Relaxed structures from a DFT study of the gas-phase silylation Al(C2H5)3 + Si2H6 → Al(C2H5)2(SiH3) + SiH3CH2CH3

They can include metastable forms and fragments. Learned potentials proposed many of the starting structures.

A free molecule (1 Al, 4 C, 13 H and 1 Si atoms, singlet), relaxed in ωB97X-D3(BJ):
19
pbc="F F F"
Al -0.034 -0.257 -0.344
C -1.578 0.394 -1.355
H -2.285 -0.448 -1.489
H -1.242 0.626 -2.384
C -2.297 1.604 -0.741
H -2.678 1.38 0.27
H -3.158 1.938 -1.345
H -1.62 2.468 -0.636
C 0.531 0.622 1.312
H 0.719 1.69 1.088
H -0.332 0.64 2.006
C 1.754 -0.005 1.996
H 2.041 0.519 2.924
H 1.572 -1.06 2.262
H 2.636 0.001 1.334
Si 1.259 -2.194 -1.106
H 0.753 -2.807 -2.369
H 1.271 -3.278 -0.077
H 2.689 -1.832 -1.344

A free molecule (2 C, 8 H and 1 Si atoms, singlet), relaxed in ωB97X-D3(BJ):
11
pbc="F F F"
C 1.078 0.909 -0.141
H 1.303 0.652 -1.19
H 2.031 1.167 0.348
H 0.456 1.819 -0.155
C 0.363 -0.244 0.573
H 1.006 -1.141 0.598
H 0.164 0.018 1.626
Si -1.261 -0.704 -0.24
H -1.031 -1.118 -1.652
H -1.925 -1.825 0.48
H -2.184 0.466 -0.247

The products' complex (1 Al, 6 C, 21 H and 2 Si atoms, singlet), relaxed in ωB97X-D3(BJ):
30
pbc="F F F"
Al -0.891 -0.179 0.855
C 0.649 0.238 2.003
H 0.421 -0.135 3.02
H 1.529 -0.349 1.684
C 0.996 1.733 2.067
H 0.151 2.326 2.456
H 1.228 2.143 1.069
H 1.866 1.945 2.713
C 2.094 -1.002 -1.38
H 1.887 -1.684 -0.54
H 2.451 -1.639 -2.208
C 3.152 0.041 -0.999
H 4.092 -0.438 -0.684
H 3.386 0.706 -1.846
H 2.81 0.675 -0.166
C -2.404 1.062 0.67
H -2.04 2.103 0.744
H -3.067 0.926 1.546
C -3.212 0.873 -0.622
H -4.069 1.564 -0.696
H -3.612 -0.152 -0.704
H -2.591 1.04 -1.52
Si -1.277 -2.524 0.236
H -2.354 -2.706 -0.782
H -1.691 -3.327 1.428
H -0.073 -3.22 -0.315
Si 0.49 -0.226 -1.92
H 0.706 0.819 -2.955
H -0.086 0.568 -0.772
H -0.542 -1.183 -2.381
